Relaxed structures from a DFT study of In on Hf's site in HfO2 (Pca21)

They can include metastable forms and reference structures, such as a clean host or a free molecule. Learned potentials proposed many of the starting structures, and made any amorphous part.

A periodic cell (Hf47InO96, charge -1), relaxed in HSE06:
144
Lattice="-5.245 -10.0681 5.0615 -5.245 5.0341 -10.1229 5.245 -5.0341 -10.1229" pbc="T T T"
Hf -0.167 -1.179 -17.709
O -1.44 -4.85 -16.444
O -1.405 0.192 -16.446
O -0.708 -2.166 -15.903
Hf -2.46 -6.21 -15.178
Hf 0.167 -3.862 -15.181
Hf -2.451 -1.173 -15.183
O -3.845 -5.224 -13.915
O -1.232 -4.839 -13.919
O -3.835 -0.196 -13.916
O -1.213 0.188 -13.921
O -4.538 -7.895 -13.366
O -1.917 -7.202 -13.368
O -4.544 -2.864 -13.368
O 0.709 -2.856 -13.368
O -1.918 -2.17 -13.373
Hf -0.162 -6.2 -12.662
Hf -2.793 -3.86 -12.652
Hf 2.456 -3.875 -12.661
Hf -0.169 -1.177 -12.652
Hf -2.795 1.175 -12.653
Hf -2.79 -8.893 -12.646
Hf -5.414 -6.206 -12.648
O -4.031 -10.251 -11.386
O -1.409 -9.875 -11.381
O -4.024 -5.224 -11.387
O 1.221 -5.228 -11.383
O -1.403 -4.843 -11.391
O 3.839 -4.837 -11.365
O -4.03 -0.188 -11.392
O -1.407 0.188 -11.394
O -3.323 -7.895 -10.835
O -5.941 -7.199 -10.836
O -0.699 -7.202 -10.837
O -3.328 -2.863 -10.848
O 1.922 -2.866 -10.839
O -5.951 -2.172 -10.841
O -0.702 -2.174 -10.849
O -3.322 2.17 -10.846
Hf -2.449 -11.244 -10.111
Hf -5.073 -8.892 -10.118
Hf 0.167 -8.893 -10.112
Hf -2.444 -6.204 -10.118
Hf 2.799 -6.213 -10.116
Hf -5.071 -3.858 -10.118
Hf 0.178 -3.858 -10.118
Hf -2.45 -1.174 -10.125
Hf -5.067 1.175 -10.108
O -3.837 -10.25 -8.855
O -3.835 -5.219 -8.855
O 1.412 -5.227 -8.854
O -1.205 -4.852 -8.861
O -6.458 -4.846 -8.856
O -3.831 -0.191 -8.868
O -6.459 0.19 -8.851
O -1.219 0.181 -8.87
O -1.215 -9.876 -8.847
O 4.032 -4.845 -8.845
O -1.926 -12.229 -8.294
O -4.541 -7.897 -8.305
O 0.696 -7.902 -8.298
O -7.16 -7.206 -8.308
O -1.921 -7.207 -8.309
O 3.32 -7.201 -8.292
O -4.546 -2.857 -8.324
O 0.717 -2.86 -8.319
O -7.17 -2.173 -8.31
O -1.915 -2.181 -8.331
O -4.534 2.178 -8.315
Hf -0.174 -11.249 -7.584
Hf -2.793 -8.894 -7.583
Hf 2.446 -8.894 -7.584
Hf -5.416 -6.208 -7.586
Hf -0.173 -6.207 -7.586
Hf -8.043 -3.86 -7.587
Hf 2.452 -3.86 -7.587
Hf -2.798 -3.847 -7.575
Hf -5.414 -1.169 -7.581
Hf -0.185 -1.175 -7.576
Hf -2.789 1.156 -7.566
O -4.097 -0.118 -6.372
O -4.034 -10.259 -6.325
O 1.201 -10.254 -6.321
O -1.416 -9.882 -6.319
O -9.27 -5.22 -6.318
O -4.035 -5.249 -6.324
O 1.214 -5.224 -6.327
O -1.413 -4.866 -6.332
O -6.653 -4.847 -6.323
O -1.361 0.231 -6.344
O -0.702 -12.235 -5.767
O -3.327 -7.905 -5.772
O 1.912 -7.896 -5.772
O -5.951 -7.208 -5.774
O -0.709 -7.21 -5.777
O -8.578 -2.863 -5.777
O -3.364 -2.91 -5.806
O 1.94 -2.876 -5.77
O -5.96 -2.167 -5.773
O -0.671 -2.21 -5.823
O -3.325 2.185 -5.77
Hf 0.168 -13.931 -5.053
Hf -2.457 -11.248 -5.054
Hf -5.077 -8.898 -5.053
Hf 0.163 -8.894 -5.055
Hf -2.459 -6.208 -5.057
Hf -5.068 -3.856 -5.056
Hf 0.169 -3.857 -5.059
Hf -7.696 -6.212 -5.048
In -2.454 -1.215 -5.011
O -3.836 -10.253 -3.795
O -1.217 -9.88 -3.791
O -9.082 -5.218 -3.791
O -3.845 -5.233 -3.791
O -6.466 -4.85 -3.787
O -1.218 -4.846 -3.798
O -3.877 -0.176 -3.79
O -1.197 0.22 -3.751
O 0.713 -2.861 -3.254
O -1.913 -12.238 -3.242
O -4.543 -7.901 -3.243
O -7.163 -7.208 -3.238
O -1.919 -7.206 -3.245
O -4.544 -2.872 -3.237
O -1.897 -2.187 -3.115
Hf -2.795 -8.896 -2.522
Hf -5.42 -6.212 -2.519
Hf -0.173 -6.206 -2.526
Hf -2.798 -3.864 -2.51
Hf -0.174 -1.175 -2.514
O -4.01 -10.269 -1.263
O -1.4 -9.878 -1.263
O -4.035 -5.227 -1.254
O -1.405 -4.848 -1.258
O -3.329 -7.9 -0.717
O -5.94 -7.189 -0.695
O -3.323 -2.879 -0.683
O -0.681 -2.153 -0.667
Hf -2.451 -11.243 0.004
Hf -5.089 -8.911 0.002
Hf -2.455 -6.214 0.01
O -3.834 -10.256 1.267
O -3.838 -5.225 1.273
O -4.539 -7.894 1.821

A periodic cell (Hf47InO96, charge -1), relaxed in DD-r2SCAN (21.2% exact exchange):
144
Lattice="-5.2256 -10.0338 5.043 -5.2256 5.0169 -10.086 5.2256 -5.0169 -10.086" pbc="T T T"
Hf -0.166 -1.173 -17.648
O -1.424 -4.827 -16.388
O -1.392 0.197 -16.39
O -0.699 -2.151 -15.835
Hf -2.45 -6.186 -15.126
Hf 0.167 -3.852 -15.128
Hf -2.443 -1.166 -15.13
O -3.838 -5.212 -13.868
O -1.235 -4.816 -13.872
O -3.829 -0.201 -13.869
O -1.217 0.194 -13.874
O -4.528 -7.876 -13.307
O -1.917 -7.17 -13.309
O -4.533 -2.862 -13.309
O 0.7 -2.853 -13.31
O -1.918 -2.154 -13.314
Hf -2.779 -8.864 -12.603
Hf -5.393 -6.183 -12.604
Hf -0.161 -6.177 -12.618
Hf 2.447 -3.864 -12.618
Hf -2.782 -3.848 -12.609
Hf -0.167 -1.17 -12.609
Hf -2.784 1.169 -12.61
O -1.39 -4.821 -11.353
O -4.007 -0.193 -11.354
O -1.394 0.194 -11.356
O -4.008 -10.222 -11.348
O -1.396 -9.835 -11.343
O -4.001 -5.212 -11.349
O 1.224 -5.216 -11.344
O 3.833 -4.814 -11.329
O -3.304 -7.876 -10.785
O -5.913 -7.167 -10.787
O -0.69 -7.17 -10.786
O -3.309 -2.861 -10.798
O 1.921 -2.864 -10.789
O -5.922 -2.156 -10.791
O -0.693 -2.158 -10.8
O -3.303 2.155 -10.796
Hf -2.441 -11.204 -10.077
Hf -5.055 -8.863 -10.084
Hf 0.166 -8.864 -10.078
Hf -2.436 -6.181 -10.083
Hf 2.788 -6.189 -10.083
Hf -5.053 -3.847 -10.084
Hf 0.176 -3.846 -10.083
Hf -2.441 -1.168 -10.091
Hf -5.049 1.17 -10.075
O -3.831 -10.221 -8.827
O -1.218 -9.836 -8.819
O -3.829 -5.207 -8.827
O 1.399 -5.215 -8.825
O -6.443 -4.823 -8.827
O -1.209 -4.829 -8.831
O 4.009 -4.822 -8.817
O -3.825 -0.196 -8.839
O -6.442 0.196 -8.822
O -1.222 0.187 -8.841
O -1.924 -12.18 -8.254
O -4.531 -7.878 -8.265
O 0.687 -7.883 -8.257
O -7.14 -7.174 -8.268
O -1.92 -7.174 -8.268
O 3.302 -7.168 -8.253
O -4.535 -2.855 -8.283
O 0.707 -2.858 -8.277
O -7.149 -2.157 -8.269
O -1.914 -2.165 -8.291
O -4.524 2.163 -8.273
Hf -0.172 -11.208 -7.559
Hf -2.782 -8.865 -7.558
Hf 2.439 -8.865 -7.56
Hf -5.396 -6.185 -7.562
Hf -0.172 -6.184 -7.561
Hf -8.011 -3.848 -7.562
Hf 2.444 -3.848 -7.562
Hf -5.392 -1.163 -7.556
Hf -2.787 -3.836 -7.55
Hf -0.184 -1.168 -7.55
Hf -2.777 1.15 -7.542
O -4.011 -10.23 -6.305
O 1.206 -10.225 -6.302
O -1.402 -9.842 -6.3
O -9.228 -5.208 -6.299
O -4.011 -5.237 -6.305
O 1.218 -5.211 -6.307
O -6.62 -4.824 -6.303
O -1.399 -4.842 -6.311
O -4.068 -0.129 -6.347
O -1.348 0.237 -6.326
O -3.343 -2.908 -5.774
O -0.664 -2.19 -5.788
O -0.692 -12.185 -5.735
O -3.307 -7.885 -5.741
O 1.912 -7.877 -5.741
O -5.922 -7.176 -5.744
O -0.7 -7.177 -5.746
O -8.538 -2.861 -5.745
O 1.938 -2.873 -5.739
O -5.93 -2.152 -5.742
O -3.306 2.17 -5.739
Hf 0.167 -13.885 -5.038
Hf -2.448 -11.207 -5.038
Hf -5.059 -8.869 -5.038
Hf 0.162 -8.865 -5.039
Hf -7.668 -6.188 -5.033
Hf -2.45 -6.184 -5.041
Hf -5.049 -3.845 -5.041
Hf 0.166 -3.844 -5.044
In -2.448 -1.206 -4.998
O -3.83 -10.224 -3.784
O -1.22 -9.84 -3.781
O -9.056 -5.206 -3.781
O -3.838 -5.22 -3.781
O -6.449 -4.827 -3.776
O -1.222 -4.822 -3.786
O -3.869 -0.18 -3.778
O -1.202 0.222 -3.746
O -1.913 -12.188 -3.22
O -4.533 -7.881 -3.221
O -7.143 -7.176 -3.217
O -1.918 -7.173 -3.223
O -4.533 -2.868 -3.216
O 0.703 -2.859 -3.231
O -1.899 -2.169 -3.096
Hf -2.784 -8.867 -2.516
Hf -5.399 -6.188 -2.513
Hf -0.171 -6.182 -2.52
Hf -2.786 -3.851 -2.505
Hf -0.173 -1.168 -2.509
O -3.987 -10.239 -1.262
O -1.387 -9.838 -1.262
O -4.011 -5.214 -1.253
O -1.391 -4.825 -1.256
O -3.309 -7.88 -0.704
O -5.911 -7.156 -0.682
O -3.304 -2.876 -0.671
O -0.672 -2.138 -0.656
Hf -2.443 -11.202 0.001
Hf -5.07 -8.881 -0.001
Hf -2.446 -6.19 0.007
O -3.827 -10.227 1.259
O -3.832 -5.212 1.265
O -4.528 -7.875 1.826

A periodic cell (Hf47InO96, charge -1), relaxed in r2SCAN:
144
Lattice="-5.2462 -10.0603 5.0588 -5.2462 5.0301 -10.1176 5.2462 -5.0301 -10.1176" pbc="T T T"
Hf -0.167 -1.176 -17.706
O -1.435 -4.838 -16.437
O -1.401 0.2 -16.439
O -0.7 -2.157 -15.884
Hf -2.459 -6.202 -15.176
Hf 0.167 -3.86 -15.177
Hf -2.452 -1.169 -15.18
O -3.849 -5.227 -13.909
O -1.236 -4.827 -13.913
O -3.84 -0.204 -13.91
O -1.218 0.197 -13.915
O -1.926 -7.19 -13.35
O -4.553 -2.869 -13.35
O 0.701 -2.859 -13.35
O -1.927 -2.161 -13.355
O -4.547 -7.896 -13.348
Hf -0.163 -6.193 -12.659
Hf -2.794 -3.858 -12.651
Hf 2.456 -3.872 -12.658
Hf -0.169 -1.172 -12.65
Hf -2.796 1.172 -12.652
Hf -2.79 -8.888 -12.645
Hf -5.415 -6.199 -12.646
O -4.028 -10.251 -11.382
O -1.406 -9.859 -11.376
O -4.021 -5.228 -11.382
O 1.225 -5.231 -11.377
O -1.4 -4.832 -11.387
O 3.845 -4.824 -11.362
O -4.028 -0.195 -11.387
O -1.404 0.196 -11.39
O -3.316 -7.896 -10.818
O -5.934 -7.186 -10.82
O -0.691 -7.19 -10.82
O -3.32 -2.868 -10.832
O 1.931 -2.87 -10.822
O -5.944 -2.162 -10.825
O -0.694 -2.165 -10.833
O -3.314 2.162 -10.83
Hf -2.45 -11.234 -10.111
Hf -5.074 -8.887 -10.118
Hf 0.167 -8.888 -10.111
Hf -2.445 -6.197 -10.117
Hf 2.799 -6.206 -10.116
Hf -5.073 -3.857 -10.118
Hf 0.178 -3.856 -10.117
Hf -2.451 -1.171 -10.125
Hf -5.068 1.173 -10.108
O -3.841 -10.25 -8.852
O -3.84 -5.223 -8.853
O 1.409 -5.231 -8.851
O -6.464 -4.834 -8.853
O -1.209 -4.84 -8.857
O -3.835 -0.198 -8.864
O -1.223 0.189 -8.868
O -1.218 -9.86 -8.844
O 4.029 -4.833 -8.843
O -6.463 0.198 -8.847
O -1.934 -12.212 -8.279
O -4.55 -7.898 -8.29
O 0.688 -7.903 -8.282
O -7.17 -7.193 -8.293
O -1.929 -7.194 -8.294
O 3.313 -7.188 -8.278
O -4.555 -2.862 -8.31
O 0.709 -2.864 -8.304
O -7.179 -2.164 -8.295
O -1.924 -2.171 -8.316
O -4.543 2.169 -8.299
Hf -0.173 -11.238 -7.585
Hf -2.794 -8.888 -7.585
Hf 2.447 -8.889 -7.586
Hf -5.418 -6.201 -7.588
Hf -0.173 -6.2 -7.587
Hf -8.044 -3.858 -7.588
Hf 2.453 -3.858 -7.588
Hf -2.799 -3.846 -7.577
Hf -5.414 -1.167 -7.582
Hf -0.184 -1.171 -7.578
Hf -2.788 1.153 -7.569
O -4.09 -0.129 -6.365
O -4.031 -10.259 -6.323
O 1.206 -10.254 -6.319
O -1.412 -9.866 -6.317
O -4.032 -5.255 -6.323
O -9.268 -5.224 -6.316
O 1.218 -5.227 -6.325
O -1.408 -4.855 -6.33
O -6.651 -4.835 -6.321
O -1.355 0.242 -6.346
O -0.693 -12.218 -5.753
O -3.319 -7.906 -5.758
O 1.921 -7.897 -5.758
O -5.944 -7.196 -5.761
O -0.701 -7.197 -5.763
O -8.57 -2.867 -5.763
O -3.355 -2.921 -5.794
O 1.947 -2.88 -5.757
O -5.951 -2.158 -5.76
O -0.662 -2.198 -5.81
O -3.317 2.175 -5.755
Hf 0.168 -13.921 -5.055
Hf -2.457 -11.236 -5.056
Hf -5.079 -8.892 -5.056
Hf 0.164 -8.888 -5.058
Hf -7.697 -6.205 -5.051
Hf -2.46 -6.201 -5.059
Hf -5.068 -3.856 -5.059
Hf 0.168 -3.855 -5.062
In -2.456 -1.209 -5.015
O -3.84 -10.252 -3.795
O -1.22 -9.864 -3.791
O -9.087 -5.222 -3.791
O -3.85 -5.237 -3.791
O -6.471 -4.838 -3.786
O -1.223 -4.833 -3.797
O -3.883 -0.179 -3.786
O -1.202 0.225 -3.755
O -1.922 -12.221 -3.23
O -4.553 -7.902 -3.23
O -7.173 -7.196 -3.226
O -1.928 -7.192 -3.232
O -4.551 -2.874 -3.228
O 0.704 -2.865 -3.242
O -1.906 -2.177 -3.098
Hf -2.795 -8.89 -2.526
Hf -5.421 -6.205 -2.523
Hf -0.173 -6.199 -2.53
Hf -2.8 -3.863 -2.514
Hf -0.173 -1.171 -2.518
O -4.006 -10.268 -1.265
O -1.397 -9.862 -1.264
O -4.031 -5.23 -1.255
O -1.402 -4.835 -1.258
O -3.32 -7.9 -0.706
O -5.932 -7.175 -0.683
O -3.316 -2.883 -0.671
O -0.672 -2.144 -0.656
Hf -2.452 -11.232 -0.001
Hf -5.088 -8.905 -0.005
Hf -2.455 -6.207 0.005
O -3.838 -10.256 1.265
O -3.842 -5.228 1.271
O -4.548 -7.895 1.832
